Relaxed structures from a DFT study of the reaction H* + H* → H2(g) (recombinative desorption) at two neighbouring atoms of a step's edge (Si-H and Si-H) on H-covered Si(001)-2×1 with unrebonded SB steps

They can include metastable forms and reference structures, such as a clean host or a free molecule. Learned potentials proposed many of the starting structures, and made any amorphous part.

A slab (H100Si204), relaxed in r2SCAN+rVV10 with the first 128 atoms held:
304
Lattice="15.3748 0 0 0 30.7495 0 0 0 22.5" pbc="T T F"
H 1.922 0.789 6
H 5.766 0.789 6
H 9.609 0.789 6
H 13.453 0.789 6
H 1.922 3.055 6
H 5.766 3.055 6
H 9.609 3.055 6
H 13.453 3.055 6
H 1.922 4.633 6
H 5.766 4.633 6
H 9.609 4.633 6
H 13.453 4.633 6
H 1.922 6.899 6
H 5.766 6.899 6
H 9.609 6.899 6
H 13.453 6.899 6
H 1.922 8.476 6
H 5.766 8.476 6
H 9.609 8.476 6
H 13.453 8.476 6
H 1.922 10.742 6
H 5.766 10.742 6
H 9.609 10.742 6
H 13.453 10.742 6
H 1.922 12.32 6
H 5.766 12.32 6
H 9.609 12.32 6
H 13.453 12.32 6
H 1.922 14.586 6
H 5.766 14.586 6
H 9.609 14.586 6
H 13.453 14.586 6
H 1.922 16.164 6
H 5.766 16.164 6
H 9.609 16.164 6
H 13.453 16.164 6
H 1.922 18.43 6
H 5.766 18.43 6
H 9.609 18.43 6
H 13.453 18.43 6
H 1.922 20.007 6
H 5.766 20.007 6
H 9.609 20.007 6
H 13.453 20.007 6
H 1.922 22.273 6
H 5.766 22.273 6
H 9.609 22.273 6
H 13.453 22.273 6
H 1.922 23.851 6
H 5.766 23.851 6
H 9.609 23.851 6
H 13.453 23.851 6
H 1.922 26.117 6
H 5.766 26.117 6
H 9.609 26.117 6
H 13.453 26.117 6
H 1.922 27.695 6
H 5.766 27.695 6
H 9.609 27.695 6
H 13.453 27.695 6
H 1.922 29.961 6
H 5.766 29.961 6
H 9.609 29.961 6
H 13.453 29.961 6
Si 1.922 1.922 6.968
Si 5.766 1.922 6.968
Si 9.609 1.922 6.968
Si 13.453 1.922 6.968
Si 1.922 5.766 6.968
Si 5.766 5.766 6.968
Si 9.609 5.766 6.968
Si 13.453 5.766 6.968
Si 1.922 9.609 6.968
Si 5.766 9.609 6.968
Si 9.609 9.609 6.968
Si 13.453 9.609 6.968
Si 1.922 13.453 6.968
Si 5.766 13.453 6.968
Si 9.609 13.453 6.968
Si 13.453 13.453 6.968
Si 1.922 17.297 6.968
Si 5.766 17.297 6.968
Si 9.609 17.297 6.968
Si 13.453 17.297 6.968
Si 1.922 21.14 6.968
Si 5.766 21.14 6.968
Si 9.609 21.14 6.968
Si 13.453 21.14 6.968
Si 1.922 24.984 6.968
Si 5.766 24.984 6.968
Si 9.609 24.984 6.968
Si 13.453 24.984 6.968
Si 1.922 28.828 6.968
Si 5.766 28.828 6.968
Si 9.609 28.828 6.968
Si 13.453 28.828 6.968
Si 0 1.922 8.327
Si 3.844 1.922 8.327
Si 7.687 1.922 8.327
Si 11.531 1.922 8.327
Si 0 5.766 8.327
Si 3.844 5.766 8.327
Si 7.687 5.766 8.327
Si 11.531 5.766 8.327
Si 0 9.609 8.327
Si 3.844 9.609 8.327
Si 7.687 9.609 8.327
Si 11.531 9.609 8.327
Si 0 13.453 8.327
Si 3.844 13.453 8.327
Si 7.687 13.453 8.327
Si 11.531 13.453 8.327
Si 0 17.297 8.327
Si 3.844 17.297 8.327
Si 7.687 17.297 8.327
Si 11.531 17.297 8.327
Si 0 21.14 8.327
Si 3.844 21.14 8.327
Si 7.687 21.14 8.327
Si 11.531 21.14 8.327
Si 0 24.984 8.327
Si 3.844 24.984 8.327
Si 7.687 24.984 8.327
Si 11.531 24.984 8.327
Si 0 28.828 8.327
Si 3.844 28.828 8.327
Si 7.687 28.828 8.327
Si 11.531 28.828 8.327
Si 0 0.002 9.624
Si 3.844 0.002 9.624
Si 7.687 0.002 9.624
Si 11.531 0.002 9.624
Si 0 7.686 9.624
Si 3.844 7.686 9.624
Si 7.688 7.686 9.624
Si 11.531 7.686 9.624
Si 0.001 3.844 9.745
Si 3.843 3.844 9.745
Si 7.688 3.844 9.745
Si 11.53 3.844 9.745
Si 3.861 11.513 9.714
Si 7.67 11.513 9.714
Si 11.548 11.513 9.714
Si 15.358 11.514 9.714
Si 3.864 15.372 9.686
Si 7.667 15.372 9.686
Si 11.551 15.371 9.686
Si 15.355 15.372 9.686
Si 3.878 19.218 9.682
Si 7.653 19.218 9.682
Si 11.565 19.218 9.682
Si 15.341 19.218 9.682
Si 3.864 23.065 9.686
Si 7.667 23.065 9.686
Si 11.551 23.065 9.686
Si 15.355 23.065 9.686
Si 3.861 26.923 9.714
Si 7.67 26.923 9.714
Si 11.548 26.923 9.714
Si 15.358 26.923 9.714
Si 1.922 0.021 10.932
Si 5.766 0.006 10.932
Si 9.609 0.021 10.932
Si 13.453 0.006 10.932
Si 1.922 7.666 10.932
Si 5.766 7.681 10.932
Si 9.609 7.667 10.932
Si 13.453 7.681 10.932
Si 1.922 15.327 10.994
Si 9.609 15.328 10.994
Si 1.922 19.218 10.953
Si 9.609 19.218 10.953
Si 1.922 23.109 10.995
Si 9.609 23.109 10.994
Si 1.922 11.443 11.052
Si 9.609 11.443 11.052
Si 5.766 11.518 11.14
Si 13.453 11.518 11.14
Si 5.766 15.386 11.1
Si 13.453 15.386 11.1
Si 5.765 19.218 11.125
Si 13.453 19.218 11.125
Si 5.765 23.051 11.1
Si 13.453 23.051 11.1
Si 5.766 26.919 11.14
Si 13.453 26.919 11.14
Si 1.922 26.994 11.052
Si 9.609 26.994 11.052
Si 1.922 3.843 11.153
Si 5.766 3.844 11.151
Si 9.609 3.844 11.153
Si 13.453 3.844 11.151
Si 1.922 13.382 12.334
Si 9.609 13.382 12.334
Si 1.922 17.286 12.268
Si 9.609 17.287 12.268
Si 1.922 21.15 12.268
Si 9.609 21.15 12.268
Si 1.922 25.054 12.334
Si 9.609 25.055 12.334
Si 1.922 1.831 12.416
Si 5.766 1.825 12.411
Si 9.609 1.831 12.416
Si 13.453 1.825 12.411
Si 1.922 5.856 12.416
Si 5.766 5.862 12.411
Si 9.609 5.856 12.416
Si 13.453 5.862 12.411
Si 1.922 9.487 12.399
Si 5.766 9.502 12.407
Si 9.609 9.488 12.399
Si 13.453 9.502 12.407
Si 1.922 28.949 12.399
Si 5.766 28.935 12.407
Si 9.609 28.95 12.399
Si 13.453 28.935 12.408
Si 5.765 13.481 12.496
Si 13.453 13.481 12.496
Si 5.765 17.294 12.521
Si 13.453 17.294 12.522
Si 5.766 21.142 12.522
Si 13.453 21.142 12.522
Si 5.766 24.956 12.496
Si 13.453 24.956 12.496
Si -0.001 1.21 13.629
Si 3.845 1.21 13.628
Si 7.687 1.21 13.629
Si 11.532 1.21 13.629
Si -0.001 6.477 13.629
Si 3.845 6.477 13.629
Si 7.687 6.477 13.628
Si 11.532 6.477 13.628
Si 0 8.889 13.624
Si 3.843 8.888 13.624
Si 7.688 8.889 13.624
Si 11.531 8.889 13.624
Si 0 29.548 13.624
Si 3.843 29.548 13.623
Si 7.688 29.548 13.624
Si 11.531 29.548 13.624
Si 0.071 13.48 13.769
Si 3.773 13.48 13.768
Si 7.758 13.48 13.768
Si 11.46 13.48 13.768
Si 0.111 17.297 13.761
Si 3.733 17.297 13.761
Si 7.798 17.298 13.761
Si 11.42 17.298 13.761
Si 0.111 21.139 13.761
Si 3.733 21.139 13.761
Si 7.798 21.139 13.761
Si 11.42 21.139 13.761
Si 0.071 24.957 13.768
Si 3.773 24.957 13.769
Si 7.758 24.957 13.768
Si 11.46 24.957 13.768
H 0.087 12.263 14.641
H 3.756 12.263 14.64
H 7.775 12.263 14.64
H 11.444 12.263 14.64
H 0.087 26.173 14.64
H 3.756 26.173 14.64
H 7.775 26.174 14.64
H 11.444 26.173 14.64
H 3.847 1.738 15.025
H 7.684 1.738 15.025
H 11.535 1.739 15.025
H 15.371 1.739 15.025
H 3.847 5.949 15.025
H 7.684 5.949 15.025
H 11.534 5.949 15.025
H 15.372 5.949 15.025
H 0.008 9.419 15.019
H 3.836 9.418 15.019
H 7.695 9.419 15.019
H 11.524 9.419 15.019
Si 0.716 15.387 14.996
Si 3.127 15.387 14.996
Si 8.404 15.388 14.995
Si 10.815 15.388 14.995
Si 0.718 19.218 14.979
Si 3.125 19.218 14.979
Si 8.406 19.218 14.979
Si 10.813 19.218 14.979
Si 0.716 23.049 14.996
Si 3.127 23.049 14.996
Si 8.404 23.049 14.996
Si 10.815 23.049 14.996
H 0.008 29.018 15.019
H 3.836 29.018 15.019
H 7.695 29.018 15.019
H 11.523 29.019 15.019
H 0.18 15.406 16.389
H 3.663 15.406 16.389
H 7.867 15.406 16.388
H 11.351 15.406 16.388
H 0.181 19.218 16.372
H 3.662 19.218 16.372
H 7.869 19.218 16.372
H 11.35 19.218 16.372
H 0.18 23.031 16.388
H 3.663 23.031 16.388
H 7.867 23.031 16.388
H 11.351 23.031 16.388

A slab (H98Si204, net moment 2 μB), relaxed in r2SCAN+rVV10 with the first 128 atoms held:
302
Lattice="15.3748 0 0 0 30.7495 0 0 0 22.5" pbc="T T F"
H 1.922 0.789 6
H 5.766 0.789 6
H 9.609 0.789 6
H 13.453 0.789 6
H 1.922 3.055 6
H 5.766 3.055 6
H 9.609 3.055 6
H 13.453 3.055 6
H 1.922 4.633 6
H 5.766 4.633 6
H 9.609 4.633 6
H 13.453 4.633 6
H 1.922 6.899 6
H 5.766 6.899 6
H 9.609 6.899 6
H 13.453 6.899 6
H 1.922 8.476 6
H 5.766 8.476 6
H 9.609 8.476 6
H 13.453 8.476 6
H 1.922 10.742 6
H 5.766 10.742 6
H 9.609 10.742 6
H 13.453 10.742 6
H 1.922 12.32 6
H 5.766 12.32 6
H 9.609 12.32 6
H 13.453 12.32 6
H 1.922 14.586 6
H 5.766 14.586 6
H 9.609 14.586 6
H 13.453 14.586 6
H 1.922 16.164 6
H 5.766 16.164 6
H 9.609 16.164 6
H 13.453 16.164 6
H 1.922 18.43 6
H 5.766 18.43 6
H 9.609 18.43 6
H 13.453 18.43 6
H 1.922 20.007 6
H 5.766 20.007 6
H 9.609 20.007 6
H 13.453 20.007 6
H 1.922 22.273 6
H 5.766 22.273 6
H 9.609 22.273 6
H 13.453 22.273 6
H 1.922 23.851 6
H 5.766 23.851 6
H 9.609 23.851 6
H 13.453 23.851 6
H 1.922 26.117 6
H 5.766 26.117 6
H 9.609 26.117 6
H 13.453 26.117 6
H 1.922 27.695 6
H 5.766 27.695 6
H 9.609 27.695 6
H 13.453 27.695 6
H 1.922 29.961 6
H 5.766 29.961 6
H 9.609 29.961 6
H 13.453 29.961 6
Si 1.922 1.922 6.968
Si 5.766 1.922 6.968
Si 9.609 1.922 6.968
Si 13.453 1.922 6.968
Si 1.922 5.766 6.968
Si 5.766 5.766 6.968
Si 9.609 5.766 6.968
Si 13.453 5.766 6.968
Si 1.922 9.609 6.968
Si 5.766 9.609 6.968
Si 9.609 9.609 6.968
Si 13.453 9.609 6.968
Si 1.922 13.453 6.968
Si 5.766 13.453 6.968
Si 9.609 13.453 6.968
Si 13.453 13.453 6.968
Si 1.922 17.297 6.968
Si 5.766 17.297 6.968
Si 9.609 17.297 6.968
Si 13.453 17.297 6.968
Si 1.922 21.14 6.968
Si 5.766 21.14 6.968
Si 9.609 21.14 6.968
Si 13.453 21.14 6.968
Si 1.922 24.984 6.968
Si 5.766 24.984 6.968
Si 9.609 24.984 6.968
Si 13.453 24.984 6.968
Si 1.922 28.828 6.968
Si 5.766 28.828 6.968
Si 9.609 28.828 6.968
Si 13.453 28.828 6.968
Si 0 1.922 8.327
Si 3.844 1.922 8.327
Si 7.687 1.922 8.327
Si 11.531 1.922 8.327
Si 0 5.766 8.327
Si 3.844 5.766 8.327
Si 7.687 5.766 8.327
Si 11.531 5.766 8.327
Si 0 9.609 8.327
Si 3.844 9.609 8.327
Si 7.687 9.609 8.327
Si 11.531 9.609 8.327
Si 0 13.453 8.327
Si 3.844 13.453 8.327
Si 7.687 13.453 8.327
Si 11.531 13.453 8.327
Si 0 17.297 8.327
Si 3.844 17.297 8.327
Si 7.687 17.297 8.327
Si 11.531 17.297 8.327
Si 0 21.14 8.327
Si 3.844 21.14 8.327
Si 7.687 21.14 8.327
Si 11.531 21.14 8.327
Si 0 24.984 8.327
Si 3.844 24.984 8.327
Si 7.687 24.984 8.327
Si 11.531 24.984 8.327
Si 0 28.828 8.327
Si 3.844 28.828 8.327
Si 7.687 28.828 8.327
Si 11.531 28.828 8.327
Si 0 0.002 9.624
Si 3.844 0.002 9.624
Si 7.688 0.002 9.624
Si 11.531 0.002 9.624
Si 0 7.686 9.624
Si 3.844 7.686 9.624
Si 7.688 7.685 9.624
Si 11.531 7.685 9.624
Si 0 3.844 9.746
Si 3.843 3.844 9.746
Si 7.688 3.844 9.746
Si 11.53 3.844 9.746
Si 3.861 11.514 9.714
Si 7.671 11.514 9.714
Si 11.548 11.514 9.714
Si 15.358 11.514 9.714
Si 3.862 15.372 9.685
Si 7.664 15.37 9.686
Si 11.555 15.37 9.686
Si 15.357 15.372 9.685
Si 3.878 19.218 9.683
Si 7.654 19.217 9.683
Si 11.565 19.217 9.684
Si 15.34 19.218 9.683
Si 3.864 23.065 9.686
Si 7.667 23.065 9.686
Si 11.551 23.065 9.686
Si 15.355 23.065 9.686
Si 3.861 26.923 9.714
Si 7.67 26.923 9.714
Si 11.548 26.923 9.714
Si 15.358 26.923 9.714
Si 1.922 0.021 10.932
Si 5.766 0.006 10.933
Si 9.609 0.021 10.932
Si 13.453 0.006 10.932
Si 1.922 7.667 10.932
Si 5.766 7.68 10.932
Si 9.609 7.665 10.932
Si 13.453 7.68 10.932
Si 1.922 15.328 10.994
Si 9.609 15.327 10.988
Si 1.922 19.218 10.954
Si 9.609 19.214 10.957
Si 1.922 23.109 10.995
Si 9.609 23.108 10.994
Si 1.922 11.444 11.053
Si 9.609 11.44 11.05
Si 5.766 11.515 11.139
Si 13.453 11.515 11.139
Si 5.763 15.385 11.1
Si 13.456 15.385 11.1
Si 5.766 19.216 11.127
Si 13.452 19.216 11.127
Si 5.765 23.051 11.1
Si 13.453 23.051 11.1
Si 5.765 26.919 11.14
Si 13.453 26.919 11.14
Si 1.922 26.994 11.052
Si 9.609 26.994 11.052
Si 1.922 3.844 11.153
Si 5.766 3.844 11.152
Si 9.609 3.845 11.155
Si 13.452 3.844 11.152
Si 1.922 13.384 12.334
Si 9.609 13.372 12.341
Si 1.922 17.286 12.269
Si 9.609 17.278 12.272
Si 1.922 21.15 12.268
Si 9.609 21.149 12.268
Si 1.922 25.054 12.334
Si 9.609 25.054 12.333
Si 1.922 1.831 12.416
Si 5.766 1.825 12.411
Si 9.609 1.831 12.417
Si 13.453 1.825 12.411
Si 1.922 5.856 12.416
Si 5.766 5.863 12.413
Si 9.609 5.858 12.419
Si 13.452 5.863 12.413
Si 1.922 9.488 12.399
Si 5.765 9.501 12.406
Si 9.609 9.487 12.396
Si 13.453 9.501 12.406
Si 1.922 28.949 12.399
Si 5.766 28.934 12.407
Si 9.609 28.949 12.399
Si 13.453 28.935 12.408
Si 5.761 13.474 12.499
Si 13.458 13.474 12.499
Si 5.766 17.291 12.525
Si 13.452 17.291 12.525
Si 5.765 21.141 12.522
Si 13.453 21.142 12.522
Si 5.765 24.955 12.496
Si 13.453 24.955 12.496
Si -0.001 1.21 13.629
Si 3.845 1.21 13.628
Si 7.687 1.21 13.629
Si 11.532 1.21 13.629
Si -0.001 6.477 13.629
Si 3.844 6.477 13.629
Si 7.687 6.482 13.631
Si 11.532 6.482 13.631
Si 0 8.889 13.624
Si 3.843 8.889 13.624
Si 7.688 8.896 13.623
Si 11.53 8.896 13.623
Si 0 29.548 13.624
Si 3.843 29.548 13.624
Si 7.688 29.548 13.624
Si 11.531 29.548 13.624
Si 7.758 13.529 13.738
Si 11.46 13.529 13.738
Si 0.074 13.479 13.773
Si 3.77 13.479 13.772
Si 0.111 17.297 13.763
Si 3.732 17.297 13.763
Si 7.799 17.299 13.765
Si 11.42 17.298 13.765
Si 0.111 21.139 13.761
Si 3.733 21.139 13.761
Si 7.798 21.142 13.761
Si 11.42 21.142 13.761
Si 0.071 24.956 13.769
Si 3.773 24.956 13.769
Si 7.758 24.959 13.768
Si 11.46 24.959 13.768
H 0.095 12.261 14.643
H 3.749 12.261 14.643
H 0.087 26.174 14.64
H 3.757 26.173 14.64
H 7.775 26.177 14.638
H 11.443 26.177 14.638
H 3.847 1.738 15.025
H 7.684 1.737 15.026
H 11.535 1.738 15.025
H 15.371 1.738 15.025
H 3.847 5.949 15.025
H 15.372 5.949 15.026
H 7.684 5.955 15.027
H 11.534 5.954 15.028
H 0.007 9.419 15.019
H 3.836 9.419 15.019
H 7.696 9.432 15.016
H 11.522 9.432 15.016
Si 0.716 15.387 14.999
Si 3.127 15.387 14.999
Si 8.406 15.386 15.009
Si 10.812 15.386 15.009
Si 0.718 19.218 14.98
Si 3.125 19.218 14.98
Si 8.406 19.223 14.981
Si 10.812 19.223 14.981
Si 0.716 23.049 14.996
Si 3.127 23.049 14.996
Si 8.404 23.052 14.996
Si 10.815 23.052 14.996
H 0.008 29.018 15.019
H 3.836 29.018 15.019
H 7.695 29.018 15.019
H 11.523 29.018 15.019
H 0.18 15.406 16.391
H 3.664 15.406 16.391
H 7.86 15.411 16.397
H 11.358 15.412 16.397
H 0.182 19.219 16.373
H 3.662 19.219 16.373
H 7.869 19.223 16.373
H 11.35 19.223 16.373
H 0.18 23.03 16.389
H 3.663 23.03 16.389
H 7.867 23.032 16.389
H 11.351 23.032 16.389
